Relaxed structures from a DFT study of Mg on Sn's site in free-standing monolayer 1T-SnS2

They can include metastable forms and reference structures, such as a clean host or a free molecule. Learned potentials proposed many of the starting structures, and made any amorphous part.

A slab (MgS72Sn35, charge -1, net moment 1 μB), relaxed in HSE06:
108
Lattice="21.9573 0 0 -10.9787 19.0156 0 0 0 19" pbc="T T F"
S 1.877 1.024 7.974
S 5.51 1.042 8.026
S 9.171 1.055 8.05
S 3.675 4.247 7.968
S 7.321 4.223 8.035
S -0.06 4.275 7.974
S -1.853 7.421 8.026
S 1.833 7.422 7.999
S 5.491 7.402 8.029
S -3.664 10.572 8.04
S 0.003 10.58 8.03
S 3.667 10.579 8.041
S -5.478 13.722 8.038
S -1.816 13.736 8.04
S 10.978 16.782 8.039
S -7.299 16.868 8.012
S -3.638 16.892 8.03
S 12.838 1.057 8.084
S 16.532 1.051 8.15
S 10.98 4.224 8.066
S 14.635 4.222 8.087
S 18.239 4.271 8.052
S 9.147 7.395 8.058
S 12.801 7.394 8.069
S 16.444 7.413 8.053
S 7.316 10.562 8.066
S 10.972 10.561 8.075
S 14.632 10.559 8.058
S 1.843 13.746 8.055
S 5.495 13.749 8.073
S 9.134 13.72 8.094
S 12.816 13.703 8.07
S 0.022 16.906 8.057
S 3.682 16.913 8.092
S 7.324 16.948 8.115
S 20.202 1.122 8.238
Sn 1.805 3.104 9.318
Sn 3.647 6.317 9.448
Sn 0.009 6.352 9.435
Sn 10.986 -0.001 9.511
Sn 5.462 3.146 9.457
Sn 9.133 3.163 9.5
Sn 12.799 3.168 9.529
Sn -1.902 3.294 9.496
Sn 7.305 6.329 9.487
Sn 10.966 6.337 9.515
Sn 14.624 6.346 9.522
Sn -3.686 6.385 9.497
Sn -5.501 9.528 9.502
Sn -1.829 9.524 9.478
Sn 1.835 9.516 9.472
Sn 5.487 9.502 9.495
Sn 9.143 9.509 9.518
Sn 12.799 9.516 9.52
Sn -7.324 12.686 9.505
Sn -3.662 12.69 9.488
Sn 0.007 12.688 9.491
Sn 3.673 12.688 9.505
Sn 7.328 12.682 9.528
Sn 10.979 12.692 9.531
Sn -9.163 15.869 9.504
Sn -5.502 15.854 9.48
Sn -1.828 15.853 9.491
Sn 1.845 15.854 9.519
Sn 5.524 15.858 9.547
Sn 9.192 15.883 9.546
Mg -10.87 18.825 9.5
Sn -7.372 18.996 9.46
Sn -3.668 19.01 9.48
Sn 14.664 0 9.553
Sn 16.453 3.168 9.56
Sn 7.391 19.003 9.678
S -0.093 2.082 10.754
S 1.801 5.225 10.848
S 3.616 2.133 10.886
S 7.302 2.116 10.933
S 5.468 5.268 10.911
S -1.84 5.354 10.94
S 3.643 8.426 10.918
S -3.662 8.479 10.946
S 0.004 8.452 10.912
S -5.481 11.621 10.949
S -1.825 11.625 10.935
S 1.83 11.618 10.938
S -7.297 14.769 10.94
S -3.653 14.793 10.935
S 0.001 14.792 10.949
S -5.47 17.967 10.915
S -1.825 17.962 10.943
S 10.964 2.114 10.963
S 14.617 2.125 10.999
S 18.287 2.191 11.02
S 9.132 5.277 10.951
S 12.795 5.286 10.972
S 16.459 5.314 10.97
S 7.305 8.433 10.95
S 10.97 8.44 10.967
S 14.635 8.456 10.964
S 5.478 11.601 10.957
S 9.147 11.597 10.979
S 12.813 11.604 10.972
S 3.661 14.788 10.97
S 7.319 14.766 10.98
S 10.998 14.756 10.997
S -9.046 17.902 10.965
S 9.152 17.903 11.028
S 1.825 17.963 10.975
S 5.466 17.959 11.032

A slab (MgS72Sn35, charge -2), relaxed in r2SCAN+rVV10:
108
Lattice="21.931 0 0 -10.9655 18.9928 0 0 0 19" pbc="T T F"
S 1.868 1.081 8.021
S 5.493 1.053 8.047
S 9.142 1.058 8.041
S 12.79 1.058 8.043
S 20.06 1.08 8.025
S -0.001 4.236 8.013
S 3.658 4.231 8.049
S -1.828 7.393 8.022
S 1.828 7.393 8.021
S 5.487 7.388 8.041
S 16.444 7.387 8.043
S -3.656 10.549 8.02
S 7.311 10.547 8.041
S 14.62 10.546 8.041
S 0 10.553 8.013
S 3.656 10.55 8.02
S -5.477 13.712 8.017
S -1.825 13.715 8.01
S 1.826 13.716 8.012
S 5.477 13.713 8.019
S 9.131 13.708 8.048
S 12.799 13.708 8.047
S 10.965 16.833 8.022
S -7.297 16.874 8.008
S -3.649 16.879 8.017
S 0.001 16.884 8.019
S 3.649 16.879 8.02
S 7.297 16.875 8.012
S 16.439 1.053 8.051
S 7.312 4.221 8.053
S 10.966 4.22 8.056
S 14.619 4.221 8.055
S 18.273 4.23 8.051
S 9.139 7.385 8.055
S 12.793 7.385 8.056
S 10.966 10.549 8.052
Mg -0.001 0 9.504
Sn 3.57 0 9.497
Sn 7.287 0 9.496
Sn 10.965 -0.001 9.497
Sn 14.644 0 9.499
Sn 18.36 0 9.503
Sn -1.785 3.092 9.504
Sn 1.785 3.092 9.501
Sn 5.454 3.149 9.51
Sn 16.476 3.149 9.513
Sn 9.129 3.161 9.516
Sn 12.801 3.161 9.518
Sn -3.644 6.311 9.5
Sn 0 6.297 9.488
Sn 3.644 6.311 9.499
Sn 7.302 6.325 9.515
Sn 10.965 6.33 9.521
Sn 14.628 6.325 9.517
Sn -5.483 9.496 9.497
Sn -1.827 9.486 9.48
Sn 1.827 9.486 9.48
Sn 5.483 9.496 9.497
Sn 9.139 9.506 9.514
Sn 12.792 9.506 9.515
Sn -7.322 12.681 9.496
Sn -3.663 12.667 9.477
Sn 0 12.662 9.473
Sn 3.663 12.667 9.478
Sn 7.322 12.681 9.498
Sn 10.966 12.694 9.51
Sn -5.511 15.844 9.483
Sn -1.837 15.831 9.476
Sn 1.836 15.831 9.478
Sn 5.511 15.843 9.486
Sn -9.181 15.9 9.498
Sn 9.18 15.9 9.499
S 0 8.443 10.944
S -1.827 11.608 10.939
S 1.827 11.608 10.939
S -7.306 14.761 10.947
S -3.653 14.771 10.94
S -0.001 14.772 10.937
S 3.653 14.771 10.942
S 7.306 14.761 10.949
S -5.472 17.939 10.946
S 3.67 2.117 10.987
S 7.317 2.113 10.975
S 10.965 2.108 10.975
S 14.613 2.113 10.978
S 18.26 2.119 10.992
S 0.001 2.161 10.981
S -1.834 5.285 10.952
S 1.835 5.285 10.95
S 5.49 5.28 10.976
S 9.14 5.277 10.982
S 12.79 5.277 10.983
S 16.441 5.28 10.978
S -3.655 8.446 10.955
S 3.655 8.446 10.954
S 7.309 8.442 10.974
S 10.965 8.438 10.982
S 14.622 8.442 10.975
S -5.478 11.605 10.952
S 5.478 11.604 10.953
S 9.138 11.598 10.975
S 12.794 11.598 10.975
S 10.965 14.755 10.987
S -9.093 17.912 10.978
S -1.824 17.934 10.952
S 1.823 17.934 10.954
S 5.471 17.938 10.95
S 9.094 17.91 10.981

A slab (MgS72Sn35, charge -2), relaxed in HSE06:
108
Lattice="21.9573 0 0 -10.9787 19.0156 0 0 0 19" pbc="T T F"
S 1.88 1.084 8.031
S 20.076 1.085 8.034
S -0.001 4.244 8.023
S -1.829 7.406 8.038
S 1.828 7.407 8.037
S -3.658 10.567 8.043
S 0 10.57 8.041
S 3.657 10.567 8.044
S -5.48 13.729 8.043
S -1.826 13.732 8.044
S 1.826 13.732 8.044
S 5.48 13.73 8.045
S 10.978 16.843 8.036
S -7.303 16.892 8.028
S -3.651 16.896 8.043
S 0 16.9 8.046
S 3.651 16.896 8.044
S 7.302 16.893 8.031
S 5.501 1.052 8.061
S 9.153 1.054 8.053
S 12.804 1.054 8.053
S 16.457 1.052 8.063
S 3.663 4.237 8.058
S 7.319 4.226 8.056
S 10.979 4.225 8.055
S 14.638 4.226 8.057
S 18.295 4.237 8.06
S 5.49 7.4 8.051
S 9.148 7.397 8.056
S 12.809 7.397 8.056
S 16.466 7.4 8.051
S 7.316 10.563 8.055
S 10.978 10.566 8.061
S 14.641 10.562 8.054
S 9.14 13.725 8.067
S 12.816 13.725 8.066
Mg 0 0 9.502
Sn 3.576 0 9.499
Sn 7.297 0 9.498
Sn 10.979 0 9.498
Sn 14.661 0 9.5
Sn 18.381 0 9.503
Sn -1.788 3.097 9.499
Sn 1.788 3.097 9.496
Sn 5.461 3.153 9.503
Sn 9.14 3.165 9.502
Sn 12.817 3.165 9.503
Sn 16.496 3.153 9.505
Sn -3.649 6.319 9.495
Sn 0 6.306 9.487
Sn 3.648 6.319 9.494
Sn 7.311 6.334 9.502
Sn 10.979 6.339 9.502
Sn 14.646 6.333 9.502
Sn -5.49 9.508 9.497
Sn -1.829 9.498 9.489
Sn 1.829 9.498 9.489
Sn 5.489 9.508 9.497
Sn 9.149 9.518 9.506
Sn 12.808 9.518 9.505
Sn -7.331 12.696 9.501
Sn -3.668 12.682 9.492
Sn 0 12.677 9.492
Sn 3.667 12.682 9.493
Sn 7.33 12.697 9.502
Sn 10.979 12.71 9.511
Sn -9.19 15.918 9.503
Sn -5.518 15.863 9.493
Sn -1.838 15.85 9.493
Sn 1.838 15.851 9.493
Sn 5.518 15.863 9.495
Sn 9.19 15.919 9.504
S 10.978 2.117 10.95
S -1.839 5.292 10.933
S 1.838 5.292 10.931
S -3.663 8.454 10.94
S 0 8.451 10.934
S 3.662 8.454 10.94
S -5.488 11.615 10.943
S -1.831 11.619 10.938
S 1.83 11.619 10.938
S 5.487 11.615 10.944
S -7.315 14.777 10.939
S -3.659 14.789 10.939
S 0 14.79 10.94
S 3.659 14.789 10.94
S 7.315 14.778 10.94
S -5.477 17.963 10.936
S -1.825 17.961 10.943
S 1.825 17.961 10.944
S 5.476 17.963 10.939
S 3.677 2.124 10.969
S 7.328 2.12 10.953
S 14.628 2.121 10.955
S 18.28 2.125 10.973
S 0.001 2.174 10.966
S 5.499 5.287 10.951
S 9.152 5.285 10.95
S 12.804 5.285 10.951
S 16.458 5.288 10.953
S 7.321 8.449 10.95
S 10.978 8.446 10.953
S 14.636 8.449 10.95
S 9.149 11.608 10.959
S 12.808 11.608 10.958
S 10.979 14.77 10.977
S -9.096 17.93 10.969
S 9.098 17.931 10.971

A slab (MgS72Sn35, charge +2), relaxed in HSE06:
108
Lattice="21.9573 0 0 -10.9787 19.0156 0 0 0 19" pbc="T T F"
S 9.013 13.741 7.831
S 7.299 16.701 7.752
S 5.483 1.034 7.939
S 9.142 1.057 7.888
S 12.805 1.067 7.864
S -0.01 4.199 7.947
S 7.307 4.217 7.902
S 10.976 4.233 7.872
S 14.647 4.23 7.886
S -1.821 7.395 7.901
S 1.831 7.389 7.905
S 5.493 7.393 7.904
S 9.153 7.406 7.882
S 12.805 7.428 7.886
S 16.47 7.412 7.895
S -3.664 10.581 7.916
S 0.01 10.569 7.905
S 3.669 10.567 7.926
S 7.339 10.586 7.919
S -1.835 13.736 7.908
S 1.842 13.731 7.913
S -3.647 16.902 7.912
S 0.012 16.908 7.879
S 3.687 16.908 7.88
S 1.806 1.03 8.035
S 16.509 1.031 7.961
S 3.647 4.202 7.95
S 18.325 4.191 7.964
S 14.611 10.643 7.97
S 10.981 10.676 7.98
S -5.535 13.739 8.005
S 5.479 13.71 7.989
S 20.099 0.946 8.13
S -7.344 16.822 8.05
S 12.643 13.929 8.202
S 9.071 15.771 8.162
Sn 10.971 0.019 9.328
Sn 14.61 0.039 9.317
Sn 9.142 3.172 9.336
Sn 12.799 3.185 9.325
Sn 7.309 6.315 9.348
Sn 10.977 6.327 9.327
Sn 14.645 6.344 9.334
Sn 9.143 9.464 9.345
Sn 1.802 15.85 9.339
Sn 3.626 0.032 9.397
Sn 7.321 0.021 9.369
Sn 1.811 3.144 9.438
Sn 5.475 3.161 9.386
Sn 16.457 3.224 9.382
Sn -3.64 6.342 9.357
Sn 0.008 6.325 9.37
Sn 3.648 6.314 9.367
Sn -5.453 9.488 9.369
Sn -1.815 9.493 9.353
Sn 1.818 9.479 9.361
Sn 5.458 9.459 9.371
Sn 12.834 9.474 9.378
Sn 3.602 12.64 9.403
Sn 7.23 12.588 9.428
Sn -3.619 12.666 9.388
Sn -0.006 12.667 9.357
Sn 5.387 15.826 9.374
Sn -5.384 15.871 9.418
Sn -1.803 15.854 9.351
Sn -1.78 3.184 9.472
Sn -7.221 12.628 9.529
Sn 18.284 0.199 9.58
Sn 11.057 12.589 9.612
Mg 0.021 0.259 9.663
Sn -8.847 15.787 9.773
Sn 9.11 15.876 10.725
S 7.337 2.123 10.817
S 10.987 2.123 10.78
S 14.628 2.121 10.793
S -1.847 5.343 10.844
S 1.847 5.315 10.833
S 5.503 5.289 10.821
S 9.16 5.296 10.787
S 12.807 5.3 10.778
S 16.448 5.323 10.814
S 3.656 8.445 10.822
S -3.649 8.453 10.814
S 0.001 8.454 10.815
S 7.326 8.459 10.803
S 10.977 8.47 10.798
S 14.65 8.451 10.811
S -1.808 11.61 10.821
S 1.811 11.606 10.834
S -3.601 14.784 10.843
S 0.012 14.792 10.804
S 3.627 14.798 10.836
S 5.527 17.926 10.784
S -5.49 17.961 10.842
S -1.812 17.964 10.796
S 1.851 17.966 10.773
S 3.679 2.101 10.886
S -5.415 11.568 10.889
S 5.459 11.58 10.867
S 9.116 11.643 10.854
S -9.244 17.871 10.863
S 18.244 2.229 10.967
S 0.003 2.308 11.002
S 12.876 11.576 10.955
S -7.139 14.679 11.07
S 7.096 14.665 11.062
S 11.071 14.647 11.248
S 9.103 18.159 11.191

A slab (MgS72Sn35, charge +1, net moment 1 μB), relaxed in HSE06:
108
Lattice="21.9573 0 0 -10.9787 19.0156 0 0 0 19" pbc="T T F"
S 11.625 17.636 7.604
S 1.707 0.379 7.769
S 5.632 1.099 7.752
S 7.313 4.233 7.949
S -7.13 16.689 7.857
S 9.196 1.044 7.989
S 16.347 1.099 7.98
S 3.55 4.206 8.017
S 10.979 4.22 8.009
S 14.625 4.235 8.043
S -1.832 7.408 8.033
S 1.815 7.414 8.04
S 5.478 7.401 7.995
S 9.141 7.388 8.008
S 12.805 7.387 8.027
S 16.463 7.399 8.046
S -3.64 10.553 8.048
S 14.643 10.555 8.043
S -5.444 13.661 8.032
S -3.58 16.864 8.008
S 12.808 1.045 8.064
S 20.058 1.108 8.061
S 0.041 4.232 8.057
S 18.28 4.25 8.061
S 0.016 10.581 8.063
S 3.669 10.601 8.068
S 7.318 10.592 8.062
S 10.962 10.552 8.05
S -1.796 13.721 8.066
S 1.872 13.748 8.105
S 12.785 13.683 8.058
S 0.058 16.897 8.081
S 3.732 16.901 8.139
S 5.547 13.78 8.182
S 9.149 13.849 8.246
S 7.553 16.872 8.39
Sn -7.099 18.913 8.943
Sn 18.167 0.153 9.311
Sn 5.462 3.163 9.337
Sn 9.136 3.164 9.429
Sn 7.308 6.32 9.436
Sn 3.663 6.371 9.448
Sn -3.606 18.99 9.39
Sn 10.985 0 9.513
Mg -0.091 0.156 9.499
Sn -1.836 3.18 9.5
Sn 12.79 3.176 9.492
Sn 16.443 3.221 9.508
Sn 10.97 6.328 9.467
Sn 14.629 6.345 9.496
Sn -3.672 6.36 9.499
Sn -0.032 6.386 9.491
Sn -5.49 9.508 9.499
Sn -1.831 9.519 9.502
Sn 1.833 9.527 9.505
Sn 5.486 9.502 9.484
Sn 9.143 9.47 9.492
Sn 12.82 9.482 9.488
Sn 11.013 12.6 9.544
Sn -7.312 12.666 9.499
Sn -3.643 12.654 9.51
Sn 0.014 12.679 9.53
Sn -5.44 15.778 9.455
Sn -1.794 15.833 9.506
Sn -9.151 15.851 9.5
Sn 14.608 0.013 9.55
Sn 7.314 12.618 9.608
Sn 3.671 12.685 9.569
Sn 1.852 15.847 9.561
Sn 1.762 3.358 9.687
Sn 5.508 15.867 9.661
Sn 9.127 15.605 10.055
S 3.57 1.895 10.608
S 7.25 2.086 10.816
S -5.589 18.017 10.753
S 10.942 2.123 10.93
S 18.272 2.08 10.942
S -0.01 2.199 10.938
S 5.455 5.219 10.859
S -1.843 5.31 10.938
S 9.115 5.253 10.893
S 12.786 5.277 10.935
S 3.67 8.447 10.934
S 7.295 8.399 10.917
S 10.972 8.416 10.932
S 14.638 8.429 10.95
S -7.263 14.785 10.942
S -3.64 14.798 10.948
S -1.853 17.974 10.936
S 14.629 2.135 10.958
S 16.457 5.291 10.965
S 1.853 5.408 11.018
S -3.66 8.458 10.952
S -0.002 8.467 10.955
S 9.142 11.533 10.99
S 12.849 11.545 10.966
S -5.483 11.611 10.955
S -1.822 11.62 10.971
S 1.834 11.618 10.989
S 5.476 11.574 11.009
S 0.01 14.793 10.989
S 3.657 14.798 11.049
S 1.83 17.972 11.002
S 5.561 18.044 10.981
S 11.069 14.52 11.141
S 7.211 14.688 11.246
S 9.795 17.727 11.23
S -10.109 17.767 11.396

A slab (MgS72Sn35, charge +1, net moment 1 μB), relaxed in HSE06:
108
Lattice="21.9573 0 0 -10.9787 19.0156 0 0 0 19" pbc="T T F"
S 1.93 1.054 7.739
S 5.675 1.126 7.713
S 16.283 1.125 7.713
S 20.027 1.053 7.74
S 3.682 4.243 7.836
S 18.275 4.243 7.835
S 0 4.257 7.767
S 9.185 1.053 7.902
S 12.773 1.053 7.902
S 7.348 4.248 7.872
S 10.978 4.225 7.896
S 14.609 4.247 7.872
S -1.834 7.428 7.867
S 1.834 7.428 7.868
S 5.492 7.403 7.894
S 9.148 7.38 7.896
S 12.808 7.38 7.895
S 16.465 7.402 7.892
S 10.978 10.501 7.873
S -3.664 10.591 7.929
S 0 10.595 7.927
S 3.664 10.591 7.93
S 7.306 10.551 7.91
S 14.651 10.55 7.908
S 9.133 13.678 7.891
S 12.824 13.674 7.887
S -3.673 16.897 7.93
S 3.673 16.897 7.931
S -1.837 13.746 7.957
S 1.837 13.746 7.958
S -5.509 13.754 7.953
S 5.508 13.754 7.955
S 10.979 16.825 7.958
S -7.424 16.899 7.965
S 0 16.902 7.954
S 7.424 16.898 7.967
Mg 0 0.134 8.961
Sn 3.847 0.156 8.977
Sn 18.111 0.155 8.978
Sn -1.8 3.15 9.224
Sn 1.8 3.15 9.224
Sn 7.365 0.009 9.333
Sn 14.592 0.009 9.333
Sn 5.507 3.222 9.288
Sn 9.156 3.177 9.348
Sn 12.801 3.177 9.348
Sn 16.451 3.222 9.288
Sn -3.646 6.342 9.312
Sn 0 6.334 9.284
Sn 3.646 6.342 9.313
Sn 7.314 6.34 9.349
Sn 14.643 6.34 9.347
Sn 12.824 9.466 9.349
Sn 10.978 12.556 9.312
Sn 10.979 0.005 9.386
Sn 10.978 6.329 9.358
Sn -5.481 9.499 9.362
Sn -1.827 9.512 9.361
Sn 1.826 9.512 9.362
Sn 5.481 9.5 9.363
Sn 9.133 9.467 9.35
Sn 7.323 12.643 9.376
Sn 14.634 12.642 9.373
Sn -3.663 12.682 9.403
Sn 0 12.68 9.407
Sn 3.663 12.682 9.404
Sn 9.242 15.725 9.359
Sn 12.714 15.719 9.351
Sn -1.834 15.844 9.401
Sn 1.833 15.844 9.402
Sn -5.511 15.856 9.394
Sn 5.511 15.856 9.396
S 0 2.082 10.601
S 3.655 2.037 10.65
S 18.302 2.037 10.65
S -1.828 5.251 10.717
S 1.828 5.251 10.717
S -5.594 18.043 10.701
S 5.594 18.043 10.703
S 7.294 2.118 10.761
S 10.979 2.122 10.816
S 14.663 2.118 10.762
S 5.473 5.268 10.781
S 9.143 5.275 10.803
S 12.815 5.275 10.803
S 16.484 5.268 10.78
S -3.656 8.44 10.798
S 0 8.428 10.786
S 3.656 8.44 10.8
S 7.309 8.429 10.812
S 10.979 8.434 10.802
S 14.649 8.429 10.81
S -5.504 11.626 10.835
S -1.836 11.618 10.842
S 1.835 11.618 10.843
S 5.504 11.625 10.836
S 9.146 11.561 10.802
S 12.812 11.561 10.8
S 10.982 14.554 10.831
S -7.389 14.834 10.828
S 7.386 14.831 10.831
S -1.849 17.971 10.836
S 1.849 17.971 10.836
S -3.689 14.813 10.851
S -0.001 14.799 10.857
S 3.688 14.813 10.853
S -10.014 17.682 11.287
S 9.976 17.675 11.281

A slab (MgS72Sn35, charge +2, net moment 2 μB), relaxed in HSE06:
108
Lattice="21.9573 0 0 -10.9787 19.0156 0 0 0 19" pbc="T T F"
S 1.976 1.117 6.875
S 5.652 1.119 6.906
S 16.249 1.131 6.869
S 19.953 1.114 6.854
S -0.019 4.254 6.988
S 3.671 4.26 7.05
S 18.242 4.263 7.036
S 9.146 13.588 7.025
S 9.164 1.057 7.078
S 12.742 1.059 7.068
S 10.954 4.231 7.099
S 7.33 4.251 7.079
S 14.579 4.256 7.069
S -1.857 7.417 7.087
S 1.814 7.415 7.091
S 5.477 7.398 7.117
S 9.13 7.378 7.122
S 12.782 7.381 7.123
S 16.434 7.403 7.114
S 7.293 10.527 7.123
S 10.96 10.499 7.122
S 14.617 10.539 7.134
S -3.692 10.576 7.138
S -0.022 10.577 7.13
S 3.647 10.571 7.136
S 12.769 13.638 7.085
S -5.541 13.738 7.147
S -1.862 13.731 7.138
S 1.814 13.729 7.129
S 5.497 13.727 7.122
S -3.696 16.889 7.098
S -0.027 16.896 7.114
S 3.638 16.891 7.069
S 7.403 16.885 7.087
S -7.472 16.885 7.173
S 10.953 16.995 7.53
Mg -0.016 0.367 8.009
Sn 18.077 0.162 8.121
Sn 3.828 0.161 8.181
Sn 1.797 3.171 8.434
Sn 20.112 3.171 8.421
Sn 9.131 15.577 8.41
Sn 7.355 0.007 8.505
Sn 14.56 0.008 8.481
Sn 5.497 3.223 8.491
Sn 9.139 3.171 8.547
Sn 12.775 3.172 8.54
Sn 16.416 3.224 8.475
Sn -0.023 6.335 8.51
Sn 3.63 6.34 8.541
Sn 18.282 6.341 8.533
Sn 12.764 15.608 8.538
Sn 5.455 15.852 8.522
Sn 10.957 -0.001 8.555
Sn 7.297 6.333 8.573
Sn 10.957 6.319 8.582
Sn 14.616 6.333 8.569
Sn 9.114 9.449 8.584
Sn 12.8 9.449 8.591
Sn -1.846 9.503 8.574
Sn 1.801 9.503 8.574
Sn 5.451 9.48 8.584
Sn 16.462 9.483 8.586
Sn 10.962 12.533 8.583
Sn 7.265 12.599 8.565
Sn 14.647 12.604 8.59
Sn -3.671 12.668 8.598
Sn -0.022 12.669 8.592
Sn 3.626 12.669 8.587
Sn -5.501 15.847 8.571
Sn -1.847 15.836 8.571
Sn 1.802 15.837 8.558
S -0.032 2.04 9.789
S 18.277 2.015 9.823
S 5.581 18.026 9.833
S 3.637 2.032 9.854
S 14.643 2.097 9.938
S -1.852 5.236 9.937
S 1.802 5.238 9.944
S -5.606 18.025 9.88
S 7.275 2.102 9.955
S 10.96 2.104 10.004
S 5.457 5.259 10.003
S 9.122 5.262 10.021
S 12.793 5.26 10.018
S 16.458 5.253 9.993
S -3.673 8.432 10.023
S -0.022 8.424 10.007
S 3.629 8.436 10.025
S 7.287 8.434 10.041
S 10.954 8.432 10.042
S 14.627 8.429 10.042
S -1.851 11.616 10.043
S 1.812 11.619 10.04
S 5.469 11.626 10.043
S 9.107 11.595 10.026
S 12.798 11.587 10.041
S 10.922 14.688 10.023
S -7.383 14.797 10.037
S -3.702 14.806 10.035
S -0.017 14.795 10.029
S 3.672 14.814 10.009
S 7.36 14.842 9.978
S -1.867 17.959 10.006
S 1.835 17.959 9.993
S -5.507 11.614 10.054
S -9.023 17.84 11.105
S 11.366 17.933 12.146

A slab (MgS72Sn35, net moment 2 μB), relaxed in HSE06:
108
Lattice="21.9573 0 0 -10.9787 19.0156 0 0 0 19" pbc="T T F"
S 19.991 1.176 7.873
S 1.955 1.11 7.976
S 16.407 1.06 8.032
S 0.012 4.276 8.001
S 5.553 1.058 8.08
S 9.161 1.053 8.137
S 12.794 1.053 8.123
S 7.338 4.23 8.12
S 10.98 4.223 8.135
S 14.625 4.231 8.107
S 3.691 4.262 8.072
S 18.267 4.278 8.057
S -1.838 7.43 8.081
S 1.838 7.429 8.079
S 5.505 7.408 8.115
S 9.156 7.392 8.141
S 12.806 7.393 8.142
S 16.45 7.417 8.117
S -3.672 10.584 8.132
S -0.005 10.589 8.117
S 3.664 10.577 8.122
S 7.324 10.554 8.139
S -1.844 13.747 8.145
S 1.823 13.741 8.132
S 5.493 13.718 8.132
S 7.339 16.828 8.069
S -7.365 16.857 8.148
S -0.013 16.907 8.146
S 3.646 16.896 8.108
S 10.981 10.557 8.163
S 14.626 10.571 8.15
S -5.507 13.738 8.162
S 9.154 13.692 8.152
S 12.791 13.745 8.19
S -3.676 16.904 8.154
S 10.962 16.962 8.355
Mg -0.054 0.326 9.168
Sn 18.341 0.03 9.348
Sn 3.652 0.052 9.442
Sn -1.813 3.171 9.438
Sn 14.655 0.007 9.544
Sn 1.819 3.168 9.47
Sn 5.484 3.182 9.542
Sn 16.487 3.167 9.515
Sn -3.656 6.344 9.537
Sn 0.001 6.339 9.503
Sn 3.655 6.343 9.538
Sn 5.479 15.852 9.545
Sn 7.321 0.015 9.579
Sn 10.985 0.006 9.592
Sn 9.152 3.168 9.585
Sn 12.818 3.165 9.573
Sn 7.316 6.334 9.58
Sn 10.982 6.327 9.593
Sn 14.648 6.328 9.577
Sn -5.487 9.504 9.584
Sn -1.83 9.51 9.559
Sn 1.824 9.51 9.556
Sn 5.48 9.497 9.578
Sn 9.147 9.488 9.602
Sn 12.813 9.487 9.606
Sn 7.299 12.64 9.597
Sn 10.984 12.641 9.635
Sn -3.663 12.679 9.599
Sn -0.006 12.681 9.584
Sn 3.651 12.676 9.58
Sn 14.64 12.659 9.615
Sn 9.088 15.738 9.615
Sn -1.837 15.85 9.603
Sn 1.826 15.849 9.581
Sn -5.502 15.851 9.605
Sn 12.821 15.812 9.692
S 9.345 17.955 10.775
S 0.006 2.149 10.865
S 18.333 2.068 10.906
S -1.827 5.273 10.939
S 1.83 5.287 10.949
S 5.59 17.981 10.931
S 3.657 2.115 10.954
S 7.308 2.119 11.022
S 10.988 2.114 11.037
S 14.669 2.109 10.996
S 5.483 5.282 11.008
S 9.148 5.277 11.037
S 12.819 5.271 11.032
S 16.483 5.262 10.998
S -3.654 8.446 11.012
S -0.001 8.443 10.991
S 3.652 8.449 11.01
S 7.311 8.443 11.038
S 14.648 8.436 11.04
S -1.83 11.618 11.032
S 1.826 11.62 11.025
S 5.475 11.608 11.04
S 0.001 14.794 11.04
S 3.667 14.8 11.021
S -5.567 17.978 11.01
S -1.843 17.966 11.045
S 1.859 17.963 11.024
S 10.979 8.437 11.052
S -5.486 11.61 11.052
S 9.133 11.6 11.059
S 12.817 11.594 11.07
S 10.957 14.743 11.087
S -7.3 14.762 11.095
S -3.669 14.797 11.052
S 7.28 14.765 11.052
S -9.003 17.923 11.127
